Relaxed structures: P-3m1 BaMg2Sb2(10-11) on Pmn21 Te2SO7(010)

2 cells of BaMg2Sb2(10-11) on 2 of Te2SO7(010), with [1-210] along [001]; the film is strained by −3.4% and −3.7% in the plane and +1.5% along its normal. The learned potential PET-MAD placed the film on the substrate, for up to three pairs of terminations. DFT then relaxed up to 6 Å on each side of the interface, with the rest of the substrate held and the rest of the film rigid, and the same atoms of each slab alone.

The strained slab of P-3m1 BaMg2Sb2(10-11) alone (12 Ba, 24 Mg and 24 Sb atoms), relaxed in r2SCAN+rVV10:
60
Lattice="4.5979 0 0 0 17.6484 0 0 0 33.6" pbc="T T F"
Mg 3.673 0.539 6.696
Mg 1.374 9.363 6.696
Sb 1.374 1.958 7.106
Sb 3.673 10.783 7.106
Ba 3.673 4.441 7.403
Ba 1.374 13.265 7.402
Sb 1.375 6.859 7.722
Sb 3.673 15.684 7.722
Mg 3.674 8.238 8.627
Mg 1.374 17.062 8.627
Mg 1.374 2.406 10.01
Mg 3.672 11.23 10.01
Sb 3.673 3.803 10.879
Sb 1.374 12.627 10.879
Ba 1.373 6.285 11.194
Ba 3.672 15.109 11.195
Sb 3.672 8.779 11.446
Sb 1.373 17.603 11.446
Mg 3.67 1.343 12.315
Mg 1.371 10.168 12.315
Mg 3.673 4.229 13.79
Mg 1.374 13.053 13.79
Sb 1.374 5.617 14.657
Sb 3.673 14.441 14.657
Ba 3.672 8.101 14.921
Ba 1.373 16.925 14.921
Sb 3.672 1.762 15.188
Sb 1.373 10.586 15.188
Mg 1.371 3.151 16.058
Mg 3.67 11.975 16.058
Mg 1.374 6.037 17.532
Mg 3.673 14.861 17.532
Sb 3.673 7.424 18.399
Sb 1.374 16.248 18.399
Ba 3.672 1.084 18.664
Ba 1.373 9.908 18.664
Sb 1.373 3.57 18.93
Sb 3.672 12.394 18.93
Mg 3.67 4.958 19.8
Mg 1.371 13.783 19.8
Mg 3.673 7.844 21.275
Mg 1.374 16.668 21.275
Sb 3.673 0.408 22.142
Sb 1.374 9.232 22.142
Ba 1.373 2.892 22.406
Ba 3.672 11.716 22.406
Sb 3.672 5.38 22.709
Sb 1.374 14.204 22.709
Mg 1.375 6.788 23.568
Mg 3.674 15.613 23.568
Mg 3.679 0.939 24.963
Mg 1.38 9.763 24.963
Sb 1.38 2.316 25.873
Sb 3.679 11.14 25.873
Ba 3.678 4.738 26.198
Ba 1.379 13.562 26.198
Sb 1.38 7.239 26.467
Sb 3.679 16.063 26.467
Mg 3.678 8.653 26.93
Mg 1.379 17.478 26.93
